Relaxed surfaces of Sb5Ta31Se4 (P4)

Miller indices refer to the conventional cell with roughly a = 7.6 Å, c = 13.2 Å. A slab's termination, or an adsorbate's site, needn't be the most stable one. Unless it was free, the lattice is the bulk crystal's, which may come from another functional.

A (001) slab (5 Sb, 4 Se and 31 Ta atoms), relaxed in r2SCAN with the first 20 atoms held:
40
Lattice="7.6285 0 0 0 7.6285 0 0 0 26.1367" pbc="T T F"
Ta 5.343 0.764 10.537
Ta 0.764 2.286 10.537
Ta 3.814 3.814 10.547
Ta 6.864 5.343 10.537
Ta 2.286 6.864 10.537
Ta 0 0 12.115
Ta 3.05 1.523 12.116
Ta 6.105 3.05 12.116
Ta 1.523 4.578 12.116
Ta 4.578 6.105 12.116
Ta 5.345 0.756 13.732
Ta 0.756 2.283 13.732
Ta 3.814 3.814 13.719
Ta 6.873 5.345 13.732
Ta 2.283 6.873 13.732
Ta 3.064 1.518 15.273
Ta 6.11 3.064 15.273
Ta 1.518 4.565 15.273
Ta 4.565 6.11 15.273
Ta 0 0 15.374
Sb 5.34 0.766 7.463
Sb 0.766 2.289 7.463
Sb 3.814 3.814 7.469
Sb 6.863 5.34 7.463
Sb 2.289 6.863 7.463
Ta 0 0 9.014
Ta 3.051 1.526 9.019
Ta 6.103 3.051 9.019
Ta 1.526 4.578 9.019
Ta 4.578 6.103 9.019
Ta 5.319 0.765 16.903
Ta 0.765 2.309 16.903
Ta 3.814 3.814 16.901
Ta 6.863 5.319 16.903
Ta 2.309 6.863 16.903
Se 2.958 1.503 18.146
Se 6.125 2.958 18.146
Se 1.503 4.67 18.146
Se 4.67 6.125 18.146
Ta 0 0 18.251

A (110) slab (10 Sb, 8 Se and 62 Ta atoms, net moment 1.5 μB), relaxed in r2SCAN:
80
Lattice="10.7883 0 0 0 12.9759 0 0 0 24.6146" pbc="T T F"
Se 9.464 9.922 7.073
Sb 4.243 12.866 7.438
Ta 9.956 1.952 7.577
Ta 10.006 7.544 7.727
Ta 4.39 3.133 7.768
Ta 9.975 4.676 7.784
Ta 4.512 6.282 7.825
Sb 7.597 0.336 7.927
Ta 4.557 9.484 7.892
Se 2.113 10.223 8.23
Ta 2.172 1.624 8.492
Ta 7.435 9.161 8.504
Ta 7.704 3.16 8.634
Ta 2.252 4.614 8.624
Ta 2.213 7.624 8.637
Ta 7.641 6.234 8.661
Sb 0.013 12.93 9.344
Ta 5.49 1.451 9.541
Ta 10.743 9.494 9.49
Ta 5.844 11.222 9.461
Ta 5.397 4.623 9.733
Ta 0.067 3.026 9.796
Ta 0.076 6.191 9.846
Ta 5.406 7.888 9.819
Se 8.519 10.605 10.49
Sb 3.316 12.791 10.527
Ta 8.641 1.421 10.608
Ta 3.385 9.742 10.622
Ta 3.267 2.928 10.716
Ta 8.657 7.847 10.71
Ta 8.657 4.614 10.774
Ta 3.262 6.271 10.764
Ta 1.117 7.891 11.741
Se 1.076 10.603 11.652
Ta 1.128 1.311 11.765
Ta 6.498 2.968 11.77
Ta 1.113 4.591 11.836
Ta 6.493 6.258 11.799
Ta 6.477 9.603 11.849
Sb 6.473 12.915 11.781
Ta 4.267 1.311 12.85
Ta 9.684 2.968 12.845
Ta 4.282 4.591 12.778
Ta 9.69 6.258 12.816
Ta 9.705 9.603 12.766
Sb 9.71 12.915 12.834
Ta 4.277 7.891 12.874
Se 4.318 10.603 12.962
Ta 7.526 4.614 13.84
Ta 2.127 2.928 13.898
Ta 2.132 6.271 13.85
Ta 7.526 7.847 13.905
Ta 7.541 1.421 14.006
Ta 2.009 9.742 13.992
Se 7.664 10.605 14.124
Sb 2.079 12.791 14.088
Ta 5.328 3.026 14.819
Ta 5.318 6.191 14.769
Ta 10.777 7.888 14.795
Ta 10.785 4.623 14.882
Ta 10.693 1.451 15.073
Ta 5.44 9.494 15.124
Ta 10.339 11.222 15.154
Sb 5.381 12.93 15.27
Ta 8.479 3.16 15.98
Ta 3.142 4.614 15.99
Ta 8.542 6.234 15.954
Ta 3.182 7.624 15.977
Ta 3.222 1.624 16.122
Ta 8.748 9.161 16.111
Se 3.281 10.223 16.385
Sb 8.586 0.336 16.688
Ta 0.837 9.484 16.723
Ta 1.004 3.133 16.847
Ta 6.208 4.676 16.831
Ta 0.882 6.282 16.789
Ta 6.177 7.544 16.887
Ta 6.227 1.952 17.037
Sb 1.151 12.866 17.177
Se 6.718 9.922 17.541

A (100) slab (10 Sb, 8 Se and 62 Ta atoms), relaxed in r2SCAN with the first 32 atoms held:
80
Lattice="7.6285 0 0 0 12.9759 0 0 0 29.3926" pbc="T T F"
Ta 6.883 9.516 11.943
Ta 6.864 3.032 12.022
Ta 6.873 6.227 12.019
Sb 6.852 12.922 11.999
Ta 1.512 1.493 12.801
Ta 1.523 4.612 12.786
Ta 1.518 7.769 12.799
Se 1.526 10.492 12.839
Ta 3.814 3.043 13.55
Ta 3.814 6.215 13.55
Ta 3.814 9.431 13.55
Sb 3.814 12.961 13.55
Ta 6.116 1.493 14.299
Ta 6.105 4.612 14.314
Ta 6.11 7.769 14.301
Se 6.102 10.492 14.261
Ta 0.764 3.032 15.078
Ta 0.756 6.227 15.081
Sb 0.777 12.922 15.101
Ta 0.745 9.516 15.157
Ta 3.05 4.612 15.841
Ta 3.064 7.769 15.846
Se 3.104 10.492 15.838
Ta 3.065 1.493 15.852
Ta 5.343 3.032 16.6
Ta 5.345 6.227 16.608
Ta 5.422 9.516 16.619
Sb 5.366 12.922 16.587
Ta 0 1.504 17.364
Ta 0 4.611 17.364
Ta 0 7.87 17.364
Ta 0 11.183 17.364
Se 3.773 9.715 6.852
Sb 1.145 12.717 7.383
Ta 0.859 3.138 7.785
Ta 0.773 6.277 7.848
Ta 1.096 9.544 7.884
Ta 3.056 1.573 8.301
Ta 3.056 7.79 8.346
Sb 5.434 0.112 8.441
Ta 2.993 4.641 8.375
Ta 5.41 9.406 8.901
Ta 5.31 3.077 9.059
Ta 5.337 6.272 9.124
Ta 7.527 11.175 9.551
Ta 0.011 1.439 9.655
Ta 0.015 4.623 9.836
Ta 0.012 7.902 9.813
Sb 2.263 12.811 10.44
Ta 2.184 9.534 10.504
Ta 2.286 3.014 10.557
Ta 2.29 6.245 10.573
Se 4.566 10.513 11.102
Ta 4.566 1.444 11.161
Ta 4.577 4.612 11.306
Ta 4.564 7.802 11.277
Ta 2.294 3.013 18.142
Ta 2.28 6.233 18.07
Ta 2.144 9.597 18.169
Sb 2.234 12.909 18.323
Ta 4.559 4.641 18.786
Ta 4.577 7.813 18.823
Ta 4.547 1.436 18.987
Se 4.546 10.545 18.953
Ta 6.873 6.202 19.426
Ta 6.846 3.064 19.494
Ta 6.935 9.6 19.612
Sb 6.939 12.877 19.806
Ta 1.541 4.626 20.371
Ta 1.485 7.599 20.356
Ta 1.468 1.717 20.494
Se 1.55 10.192 20.861
Ta 3.958 6.251 21.022
Ta 3.85 9.208 21.032
Ta 3.903 3.249 21.073
Ta 6.293 4.701 21.585
Ta 6.339 7.675 21.566
Ta 6.073 1.82 21.67
Sb 3.558 0.579 21.969
Se 5.864 10.037 22.33

A (201) slab (15 Sb, 12 Se and 93 Ta atoms, net moment 0.8 μB), relaxed in r2SCAN with the first 52 atoms held:
120
Lattice="7.6285 0 0 0 27.0497 0 0 0 28.0497" pbc="T T F"
Ta 0.756 16.916 11.705
Ta 1.512 25.467 11.842
Ta 2.207 6.768 11.878
Ta 3.05 15.152 11.979
Ta 4.565 4.874 12.127
Se 6.102 21.24 12.121
Sb 3.814 23.809 12.135
Ta 5.343 13.423 12.261
Ta 6.873 3.179 12.427
Ta 0 11.741 12.564
Ta 1.523 1.413 12.707
Ta 0.745 20.05 12.706
Se 4.525 7.485 12.903
Sb 2.263 10.027 12.869
Ta 3.064 18.18 12.874
Ta 3.814 26.742 12.998
Ta 5.345 16.486 13.17
Ta 6.883 6.356 13.281
Ta 6.116 25.044 13.279
Ta 0 14.722 13.44
Ta 1.518 4.438 13.61
Se 3.104 20.795 13.634
Sb 0.777 23.333 13.613
Ta 2.286 12.992 13.728
Ta 3.814 2.736 13.892
Ta 4.563 11.304 14.011
Ta 5.422 19.637 14.108
Ta 6.105 0.982 14.173
Sb 6.852 9.608 14.295
Se 1.526 7.04 14.417
Ta 0 17.849 14.359
Ta 0.764 26.301 14.461
Ta 2.283 16.059 14.621
Ta 3.814 5.821 14.799
Ta 3.065 24.606 14.769
Ta 4.578 14.293 14.902
Sb 5.366 22.914 15.038
Ta 6.11 4.015 15.05
Ta 6.864 12.563 15.187
Ta 0 21.027 15.293
Ta 0.756 2.316 15.364
Ta 1.512 10.866 15.501
Ta 2.207 19.217 15.538
Ta 3.05 0.552 15.638
Se 6.102 6.639 15.78
Sb 3.814 9.208 15.795
Ta 4.565 17.323 15.787
Ta 5.343 25.872 15.921
Ta 6.873 15.629 16.086
Ta 0 24.19 16.223
Ta 0.745 5.449 16.365
Ta 1.523 13.863 16.366
Sb 5.56 26.019 7.095
Ta 3.046 0.085 7.726
Sb 4.129 12.132 7.85
Ta 1.608 13.192 8.514
Ta 2.864 2.764 8.647
Ta 5.232 1.217 8.759
Ta 0.012 26.655 8.865
Sb 2.218 24.828 9.043
Ta 0.701 7.594 9.333
Ta 1.4 15.969 9.314
Se 3.285 8.125 9.414
Ta 3.761 14.442 9.448
Ta 2.925 5.595 9.461
Ta 5.236 4.087 9.601
Ta 6.176 12.819 9.631
Sb 0.719 10.83 9.75
Ta 7.615 2.34 9.82
Ta 2.308 0.584 10.215
Ta 1.375 18.911 10.175
Ta 3.715 17.387 10.331
Se 1.747 21.377 10.317
Ta 4.576 25.939 10.267
Ta 5.478 7.075 10.45
Ta 6.086 15.598 10.54
Sb 6.871 24.333 10.464
Ta 0.011 5.353 10.75
Ta 0.784 13.849 10.927
Ta 3.085 12.151 10.962
Ta 2.268 3.569 11.13
Sb 5.363 10.508 11.191
Ta 4.588 1.884 11.338
Ta 3.857 20.263 11.266
Ta 6.157 18.565 11.428
Ta 6.852 0.133 11.505
Ta 7.57 8.592 11.54
Ta 3.068 3.623 16.514
Ta 3.83 12.151 16.564
Se 4.544 19.96 16.609
Ta 5.331 1.888 16.753
Ta 6.16 10.487 16.885
Ta 7.626 0.151 17.021
Ta 6.906 18.877 17.011
Sb 2.165 22.538 16.967
Ta 1.44 16.823 17.198
Ta 2.353 25.512 17.307
Se 3.052 6.307 17.434
Ta 3.841 15.254 17.477
Ta 4.587 23.831 17.602
Ta 6.098 13.426 17.742
Ta 7.603 3.211 17.835
Ta 5.386 5.023 17.798
Ta 0.721 11.771 17.928
Ta 2.311 1.496 18.207
Sb 6.805 22.089 18.166
Ta 3.831 18.118 18.257
Se 1.545 19.212 18.288
Sb 0.34 9.08 18.507
Ta 4.648 26.775 18.463
Ta 6.185 16.371 18.559
Ta 6.805 25.148 18.568
Ta 0.698 14.683 18.71
Ta 0.083 6.132 18.877
Ta 2.214 4.404 19.075
Ta 4.639 2.689 19.296
Ta 6.913 1.132 19.411
Se 5.798 18.59 19.765
Ta 6.859 4.057 20.207
Se 4.374 5.005 20.51

A (201) slab (15 Sb, 12 Se and 93 Ta atoms, net moment 1.1 μB), relaxed in r2SCAN with the first 52 atoms held:
120
Lattice="7.6285 0 0 0 27.0497 0 0 0 28.0497" pbc="T T F"
Ta 0.756 16.916 11.705
Ta 1.512 25.467 11.842
Ta 2.207 6.768 11.878
Ta 3.05 15.152 11.979
Ta 4.565 4.874 12.127
Se 6.102 21.24 12.121
Sb 3.814 23.809 12.135
Ta 5.343 13.423 12.261
Ta 6.873 3.179 12.427
Ta 0 11.741 12.564
Ta 1.523 1.413 12.707
Ta 0.745 20.05 12.706
Se 4.525 7.485 12.903
Sb 2.263 10.027 12.869
Ta 3.064 18.18 12.874
Ta 3.814 26.742 12.998
Ta 5.345 16.486 13.17
Ta 6.883 6.356 13.281
Ta 6.116 25.044 13.279
Ta 0 14.722 13.44
Ta 1.518 4.438 13.61
Se 3.104 20.795 13.634
Sb 0.777 23.333 13.613
Ta 2.286 12.992 13.728
Ta 3.814 2.736 13.892
Ta 4.563 11.304 14.011
Ta 5.422 19.637 14.108
Ta 6.105 0.982 14.173
Sb 6.852 9.608 14.295
Se 1.526 7.04 14.417
Ta 0 17.849 14.359
Ta 0.764 26.301 14.461
Ta 2.283 16.059 14.621
Ta 3.814 5.821 14.799
Ta 3.065 24.606 14.769
Ta 4.578 14.293 14.902
Sb 5.366 22.914 15.038
Ta 6.11 4.015 15.05
Ta 6.864 12.563 15.187
Ta 0 21.027 15.293
Ta 0.756 2.316 15.364
Ta 1.512 10.866 15.501
Ta 2.207 19.217 15.538
Ta 3.05 0.552 15.638
Se 6.102 6.639 15.78
Sb 3.814 9.208 15.795
Ta 4.565 17.323 15.787
Ta 5.343 25.872 15.921
Ta 6.873 15.629 16.086
Ta 0 24.19 16.223
Ta 0.745 5.449 16.365
Ta 1.523 13.863 16.366
Sb 5.572 26.023 7.082
Ta 3.058 0.08 7.727
Sb 4.053 12.139 7.782
Ta 6.778 14.788 8.211
Ta 1.468 13.239 8.328
Ta 2.866 2.757 8.641
Ta 5.239 1.214 8.752
Ta 0.02 26.653 8.863
Sb 2.221 24.822 9.045
Ta 1.468 16.03 9.149
Ta 6.789 17.567 9.066
Ta 0.712 7.579 9.319
Se 3.302 8.111 9.392
Ta 2.922 5.588 9.457
Ta 3.75 14.392 9.451
Ta 5.233 4.079 9.6
Ta 6.154 12.625 9.557
Sb 0.802 10.818 9.721
Ta 7.609 2.338 9.824
Ta 1.411 18.865 9.992
Ta 2.308 0.581 10.219
Ta 3.804 17.404 10.333
Se 1.706 21.349 10.324
Ta 4.578 25.938 10.26
Ta 5.482 7.073 10.457
Sb 6.871 24.33 10.461
Ta 0.015 5.35 10.746
Ta 6.106 15.552 10.666
Ta 0.768 13.833 10.84
Ta 3.066 12.166 10.966
Ta 2.271 3.563 11.13
Sb 5.346 10.476 11.24
Ta 4.588 1.881 11.34
Ta 3.822 20.271 11.261
Ta 6.848 0.129 11.501
Ta 7.578 8.587 11.523
Ta 6.174 18.602 11.465
Ta 3.046 3.624 16.511
Ta 3.831 12.158 16.576
Se 4.522 19.955 16.61
Ta 5.326 1.872 16.686
Ta 6.158 10.492 16.881
Ta 0.046 0.089 17.039
Ta 6.896 18.892 17.012
Sb 2.168 22.58 17.025
Ta 1.441 16.827 17.192
Ta 2.365 25.503 17.332
Se 3.056 6.311 17.412
Ta 3.841 15.253 17.472
Ta 4.61 23.912 17.564
Ta 6.105 13.433 17.74
Ta 5.38 4.994 17.778
Ta 7.6 3.101 17.885
Ta 0.726 11.778 17.929
Sb 6.721 22.003 17.991
Ta 2.356 1.47 18.181
Ta 3.827 18.117 18.265
Se 1.538 19.203 18.296
Ta 4.614 26.85 18.289
Sb 0.35 9.097 18.498
Ta 6.191 16.384 18.553
Ta 0.712 14.692 18.711
Ta 0.041 6.12 18.861
Ta 2.137 4.401 19.055
Ta 4.623 2.713 19.159
Se 5.775 18.576 19.793
Ta 6.852 4.136 20.211
Se 4.348 4.968 20.449

A (111) slab (15 Sb, 12 Se and 93 Ta atoms, net moment 0.1 μB), relaxed in r2SCAN with the first 75 atoms held:
120
Lattice="10.7883 0 0 5.3942 14.0524 0 0 0 32.7398" pbc="T T F"
Ta 4.296 10.048 11.84
Ta 5.394 4.567 11.898
Ta 11.868 13.341 12.043
Ta 3.24 2.613 12.269
Sb 12.938 8.194 12.267
Ta 9.712 11.469 12.431
Ta 10.788 6.185 12.57
Ta 1.08 0.784 12.652
Ta 7.551 9.641 12.818
Ta 8.701 4.249 12.885
Ta 15.103 12.929 13.034
Ta 6.487 2.206 13.249
Se 3.274 5.119 13.335
Sb 5.394 7.827 13.253
Ta 12.945 11.054 13.429
Ta 4.314 0.364 13.664
Ta 10.788 9.23 13.836
Ta 11.822 3.844 13.858
Ta 7.554 12.514 14.032
Sb 8.639 7.387 14.208
Ta 9.695 1.789 14.251
Se 6.509 4.733 14.263
Ta 5.394 10.651 14.426
Ta 12.937 14.006 14.651
Ta 14.025 8.798 14.846
Ta 4.36 3.376 14.984
Ta 10.788 12.099 15.028
Ta 2.154 1.382 15.231
Sb 11.839 6.966 15.222
Se 9.673 4.291 15.328
Ta 8.632 10.228 15.416
Ta 5.394 13.579 15.644
Ta 6.492 8.391 15.823
Ta 7.482 2.972 15.956
Ta 14.022 11.685 16.026
Sb 4.344 6.545 16.234
Ta 5.394 1.055 16.279
Se 2.12 3.905 16.256
Ta 11.864 9.813 16.414
Ta 8.639 13.176 16.646
Ta 9.69 7.977 16.821
Ta 10.788 2.497 16.879
Ta 6.474 11.27 17.024
Ta 8.634 0.543 17.25
Sb 7.544 6.123 17.248
Ta 4.318 9.398 17.412
Ta 5.394 4.114 17.551
Ta 11.868 12.766 17.633
Ta 12.945 7.57 17.798
Ta 3.307 2.178 17.866
Ta 9.709 10.858 18.015
Ta 1.093 0.135 18.23
Sb 10.788 5.757 18.234
Se 8.668 3.049 18.316
Ta 7.551 8.983 18.41
Ta 15.102 12.345 18.645
Ta 6.428 1.774 18.838
Ta 5.394 7.159 18.817
Ta 12.949 10.443 19.013
Se 1.115 2.663 19.244
Sb 3.245 5.317 19.189
Ta 9.695 13.771 19.232
Ta 10.788 8.58 19.407
Ta 7.543 11.935 19.632
Ta 8.631 6.727 19.826
Ta 9.755 1.306 19.965
Ta 5.394 10.028 20.009
Sb 6.445 4.895 20.203
Ta 12.943 13.363 20.212
Se 4.279 2.22 20.309
Ta 3.237 8.157 20.397
Ta 10.788 11.509 20.625
Ta 11.886 6.321 20.804
Ta 2.087 0.901 20.937
Ta 8.628 9.615 21.007
Sb 10.449 10.781 7.664
Ta 15.17 13.75 7.84
Ta 12.977 12.042 7.987
Ta 5.378 11.478 8.842
Ta 7.496 13.217 8.761
Ta 9.771 2.414 9.02
Sb 13.982 9.616 9.038
Ta 7.603 0.605 9.192
Ta 10.843 12.814 9.567
Ta 8.611 10.959 9.766
Ta 2.075 1.969 9.917
Se 6.577 5.73 9.9
Sb 6.445 9.178 10.126
Ta 10.764 0.143 10.248
Ta 7.569 3.435 10.377
Ta 9.513 5.301 10.385
Ta 14.022 12.321 10.476
Ta 11.835 10.493 10.727
Ta 5.379 1.66 10.779
Ta 12.639 4.859 11.101
Sb 9.713 8.576 11.091
Ta 8.632 13.762 11.116
Ta 10.742 3.092 11.417
Ta 6.473 11.884 11.444
Ta 8.619 1.201 11.752
Ta 5.38 13.058 21.184
Ta 6.393 7.735 21.343
Se 7.594 1.877 21.364
Ta 14.073 11.089 21.43
Sb 9.72 4.84 21.812
Ta 4.035 5.98 21.754
Ta 11.914 9.181 21.795
Ta 5.362 0.356 21.921
Ta 8.587 12.523 22.107
Ta 10.793 2.07 22.33
Ta 6.403 10.773 22.502
Sb 2.022 4.231 22.705
Ta 4.36 8.854 22.694
Ta 8.707 0.045 22.935
Ta 12.178 12.155 22.933
Se 3.294 0.772 23.438
Ta 6.365 13.85 23.586
Ta 15.055 11.723 23.841
Se 6.488 0.311 24.299
Se 15.344 13.705 25.393
